Relaxed surfaces of CaMnFeGe2 (P4/nmm)

Miller indices refer to the conventional cell with roughly a = 4.1 Å, c = 10.8 Å. A slab's termination, or an adsorbate's site, needn't be the most stable one. Unless it was free, the lattice is the bulk crystal's, which may come from another functional.

A (001) slab (8 Ca, 8 Fe, 16 Ge and 8 Mn atoms, net moment 0.7 μB), relaxed in r2SCAN with the first 22 atoms held:
40
Lattice="5.7291 0 0 0.0261 5.729 0 0 0 36.9203" pbc="T T F"
Ca 4.297 0 12.866
Ca 1.445 2.865 12.866
Ge 1.432 0 14.146
Ge 4.31 2.865 14.146
Mn 0.007 1.432 15.656
Mn 2.871 1.432 15.67
Mn 0.02 4.297 15.67
Mn 2.884 4.297 15.656
Ge 4.297 0 17.18
Ge 1.445 2.865 17.18
Ca 1.432 0 18.46
Ca 4.31 2.865 18.46
Ge 4.297 0 19.747
Ge 1.445 2.865 19.747
Fe 0.007 1.432 21.131
Fe 2.871 1.432 21.145
Fe 0.02 4.297 21.145
Fe 2.884 4.297 21.131
Ge 1.432 0 22.529
Ge 4.31 2.865 22.529
Ca 4.297 0 23.816
Ca 1.445 2.865 23.816
Ca 1.432 0 7.767
Ge 4.297 0 8.732
Ge 1.445 2.865 8.732
Fe 5.68 1.489 10.145
Fe 2.94 4.24 10.145
Fe 2.922 1.483 10.159
Fe 5.698 4.246 10.159
Ge 1.432 0 11.474
Ge 4.31 2.865 11.622
Ge 1.432 0 25.075
Ge 4.31 2.865 25.084
Mn 0.022 1.417 26.626
Mn 2.858 1.419 26.628
Mn 0.032 4.31 26.628
Mn 2.869 4.312 26.626
Ge 4.297 0 28.209
Ge 1.445 2.865 28.209
Ca 4.31 2.865 29.173

A (001) slab (4 Ca, 4 Fe, 8 Ge and 4 Mn atoms, net moment 0.6 μB), relaxed in r2SCAN with the first 10 atoms held:
20
Lattice="4.0419 0 0 0 4.0603 0 0 0 35.6332" pbc="T T F"
Ge 1.01 1.015 12.859
Mn 3.031 1.015 14.369
Mn 1.01 3.045 14.382
Ge 3.031 3.045 15.893
Ca 1.01 1.015 17.173
Ge 3.031 3.045 18.46
Fe 3.031 1.015 19.844
Fe 1.01 3.045 19.858
Ge 1.01 1.015 21.242
Ca 3.031 3.045 22.529
Ge 3.031 3.045 7.739
Fe 3.031 1.015 8.942
Fe 1.01 3.045 8.962
Ge 1.01 1.015 10.262
Ca 3.031 3.045 11.598
Ge 1.01 1.015 23.815
Mn 3.031 1.015 25.327
Mn 1.01 3.045 25.331
Ge 3.031 3.045 26.939
Ca 1.01 1.015 27.817

A (103) slab (16 Ca, 16 Fe, 32 Ge and 16 Mn atoms), relaxed in r2SCAN:
80
Lattice="4.0603 0 0 0 32.6763 0 0 0 24.5109" pbc="T T F"
Ge 3.045 3.957 7.599
Mn 3.045 6.464 7.552
Ge 3.045 20.295 7.599
Mn 3.045 22.803 7.552
Ge 1.015 12.047 7.766
Ge 1.015 28.385 7.766
Ca 1.015 1.707 8.132
Ca 3.045 9.921 8.132
Ca 1.015 18.045 8.132
Ca 3.045 26.26 8.132
Fe 1.015 14.36 8.178
Fe 1.015 30.698 8.178
Ge 1.015 7.68 8.429
Ge 1.015 24.018 8.429
Ge 3.045 15.614 8.562
Ge 3.045 31.953 8.562
Mn 1.015 5.071 8.732
Mn 1.015 21.409 8.732
Fe 3.045 13.085 8.979
Fe 3.045 29.423 8.979
Mn 3.045 3.578 10.125
Mn 3.045 19.916 10.125
Fe 1.015 11.88 10.224
Fe 1.015 28.218 10.224
Ge 1.015 9.39 10.447
Ge 1.015 25.728 10.447
Ge 3.045 1.031 10.461
Ge 3.045 17.369 10.461
Ca 3.045 6.981 10.815
Ca 3.045 23.32 10.815
Ca 1.015 15.055 11.04
Ca 1.015 31.393 11.04
Ge 1.015 4.619 11.241
Ge 1.015 20.957 11.241
Ge 3.045 12.617 11.402
Ge 3.045 28.955 11.402
Mn 1.015 2.104 11.537
Mn 1.015 18.442 11.537
Fe 3.045 10.173 11.641
Fe 3.045 26.511 11.641
Fe 1.015 8.844 12.87
Fe 1.015 25.182 12.87
Mn 3.045 0.575 12.974
Mn 3.045 16.913 12.974
Ge 1.015 6.401 13.109
Ge 1.015 22.739 13.109
Ge 3.045 14.399 13.27
Ge 3.045 30.737 13.27
Ca 3.045 3.963 13.471
Ca 3.045 20.301 13.471
Ca 1.015 12.036 13.696
Ca 1.015 28.374 13.696
Ge 1.015 1.648 14.05
Ge 3.045 9.628 14.064
Ge 1.015 17.986 14.05
Ge 3.045 25.966 14.064
Fe 3.045 7.137 14.287
Fe 3.045 23.475 14.287
Mn 1.015 15.439 14.385
Mn 1.015 31.778 14.385
Fe 1.015 5.933 15.532
Fe 1.015 22.271 15.532
Mn 3.045 13.946 15.778
Mn 3.045 30.284 15.778
Ge 1.015 3.403 15.949
Ge 1.015 19.741 15.949
Ge 3.045 11.338 16.082
Ge 3.045 27.676 16.082
Fe 3.045 4.658 16.333
Fe 3.045 20.996 16.333
Ca 3.045 0.972 16.379
Ca 1.015 9.096 16.379
Ca 3.045 17.31 16.379
Ca 1.015 25.434 16.379
Ge 3.045 6.97 16.745
Ge 3.045 23.308 16.745
Ge 1.015 15.06 16.912
Ge 1.015 31.398 16.912
Mn 1.015 12.553 16.959
Mn 1.015 28.891 16.959

A (104) slab (20 Ca, 20 Fe, 40 Ge and 20 Mn atoms, net moment 0.5 μB), relaxed in r2SCAN with the first 50 atoms held:
100
Lattice="4.0603 0 0 0 39.0533 0 0 0 28.7603" pbc="T T F"
Ge 1.015 4.8 12.043
Ge 1.015 24.327 12.043
Ca 3.045 2.405 12.111
Fe 1.015 7.257 12.067
Mn 1.015 17.02 12.067
Ca 3.045 21.932 12.111
Fe 1.015 26.784 12.067
Mn 1.015 36.547 12.067
Ge 1.015 0.014 12.184
Ge 1.015 19.541 12.184
Ca 1.015 10.428 13.145
Ge 3.045 12.82 13.072
Ca 1.015 29.955 13.145
Ge 3.045 32.346 13.072
Fe 3.045 5.576 13.189
Ge 3.045 8.033 13.213
Mn 3.045 15.34 13.189
Fe 3.045 25.103 13.189
Ge 3.045 27.56 13.213
Mn 3.045 34.867 13.189
Ge 1.015 1.454 14.31
Fe 1.015 3.911 14.334
Mn 1.015 13.674 14.333
Ge 1.015 20.98 14.31
Fe 1.015 23.438 14.334
Mn 1.015 33.201 14.333
Ca 3.045 18.585 14.377
Ca 3.045 38.112 14.377
Ge 1.015 16.194 14.451
Ge 1.015 35.721 14.451
Ge 3.045 9.473 15.339
Ge 3.045 29 15.339
Ca 1.015 7.082 15.412
Ca 1.015 26.609 15.412
Fe 3.045 2.23 15.456
Ge 3.045 4.687 15.48
Mn 3.045 11.993 15.456
Fe 3.045 21.756 15.456
Ge 3.045 24.214 15.48
Mn 3.045 31.52 15.456
Fe 1.015 0.564 16.6
Mn 1.015 10.327 16.6
Ca 3.045 15.239 16.644
Ge 1.015 17.634 16.576
Fe 1.015 20.091 16.6
Mn 1.015 29.854 16.6
Ca 3.045 34.766 16.644
Ge 1.015 37.161 16.576
Ge 1.015 12.848 16.717
Ge 1.015 32.374 16.717
Ge 1.015 30.745 7.302
Ca 3.045 28.669 7.664
Fe 1.015 33 8.034
Ge 3.045 38.971 8.452
Ge 3.045 34.208 8.63
Ca 1.015 36.681 8.606
Fe 3.045 31.648 8.683
Mn 3.045 2.395 8.78
Ge 1.015 8.02 9.729
Ge 1.015 27.669 9.673
Fe 1.015 30.272 9.729
Mn 1.015 0.851 9.761
Ge 1.015 3.479 9.798
Ca 3.045 5.755 9.845
Ca 3.045 25.411 10.054
Fe 1.015 10.341 10.202
Ge 3.045 16.116 10.755
Ge 3.045 35.674 10.785
Fe 3.045 8.902 10.88
Ge 3.045 11.442 10.858
Ca 1.015 13.868 10.88
Fe 3.045 28.39 10.91
Mn 3.045 38.231 10.898
Ge 3.045 30.838 10.998
Ca 1.015 33.308 10.979
Mn 3.045 18.577 11.078
Fe 3.045 18.682 17.301
Ge 3.045 6.048 17.644
Ca 1.015 3.655 17.733
Mn 3.045 8.558 17.679
Ca 1.015 23.239 17.683
Ge 3.045 25.518 17.725
Mn 3.045 28.145 17.749
Ge 3.045 1.219 17.778
Ge 3.045 20.989 17.777
Fe 3.045 37.766 17.799
Mn 1.015 26.589 18.749
Ge 1.015 9.311 18.821
Mn 1.015 6.881 18.9
Ca 3.045 31.332 18.911
Ge 1.015 33.755 18.928
Fe 1.015 36.301 18.888
Ge 1.015 29.067 19.038
Fe 3.045 34.902 19.566
Ca 1.015 0.263 20.003
Ge 3.045 2.529 20.04
Mn 3.045 5.104 19.979
Ge 3.045 37.164 20.19
Mn 1.015 3.444 21.138
Ge 1.015 5.887 21.117

A (102) slab (16 Ca, 16 Fe, 32 Ge and 16 Mn atoms, net moment 1.1 μB), relaxed in r2SCAN:
80
Lattice="4.0603 0 0 0 27.2215 0 0 0 29.6607" pbc="T T F"
Mn 3.045 26.471 7.672
Ca 3.045 2.881 7.897
Ge 1.015 0.65 8.179
Ge 3.045 24.026 8.184
Mn 1.015 25.344 9.084
Ca 1.015 21.936 9.157
Fe 1.015 4.782 9.668
Ge 3.045 5.982 9.897
Fe 1.015 18.373 9.936
Ge 1.015 16.034 9.952
Ge 3.045 19.665 10.041
Ge 1.015 2.424 10.051
Mn 3.045 10.598 10.7
Ca 3.045 14.048 10.714
Mn 3.045 24.16 10.739
Ca 3.045 0.293 10.817
Fe 3.045 3.652 10.867
Fe 3.045 17.284 10.967
Ge 3.045 8.139 11.24
Ge 1.015 11.894 11.393
Ge 3.045 21.731 11.569
Ge 1.015 25.38 11.663
Mn 1.015 9.407 12.145
Ca 1.015 5.991 12.338
Fe 1.015 16.36 12.398
Mn 1.015 22.981 12.424
Fe 1.015 2.536 12.476
Ca 1.015 19.597 12.622
Ge 1.015 13.96 13.086
Ge 1.015 0.205 13.219
Ge 3.045 3.719 13.267
Ge 3.045 17.299 13.431
Mn 3.045 8.207 13.803
Ca 3.045 11.679 13.877
Fe 3.045 1.383 13.997
Ca 3.045 25.212 14.042
Fe 3.045 14.948 14.097
Mn 3.045 21.771 14.108
Ge 3.045 5.825 14.707
Ge 1.015 9.44 14.688
Ge 3.045 19.39 14.973
Ge 1.015 23.005 14.953
Ca 1.015 3.617 15.619
Mn 1.015 7.058 15.553
Fe 1.015 13.881 15.564
Fe 1.015 0.225 15.664
Ca 1.015 17.151 15.784
Mn 1.015 20.623 15.858
Ge 1.015 11.531 16.23
Ge 3.045 1.404 16.441
Ge 1.015 25.111 16.393
Ge 3.045 14.87 16.575
Ca 3.045 9.233 17.039
Mn 3.045 5.849 17.237
Fe 3.045 26.294 17.185
Fe 3.045 12.469 17.262
Ca 3.045 22.839 17.323
Mn 3.045 19.423 17.516
Ge 3.045 3.45 17.998
Ge 1.015 7.098 18.092
Ge 3.045 16.936 18.268
Ge 1.015 20.69 18.421
Fe 1.015 11.546 18.694
Ca 1.015 1.315 18.844
Fe 1.015 25.178 18.794
Mn 1.015 4.67 18.922
Ca 1.015 14.782 18.946
Mn 1.015 18.232 18.961
Ge 1.015 9.164 19.619
Ge 3.045 26.406 19.61
Fe 3.045 10.457 19.725
Ge 3.045 12.795 19.709
Ge 1.015 22.848 19.763
Fe 3.045 24.047 19.993
Ca 3.045 6.893 20.504
Mn 3.045 3.485 20.577
Ge 3.045 0.958 21.482
Ge 1.015 4.804 21.476
Ca 1.015 25.948 21.764
Mn 1.015 2.358 21.989
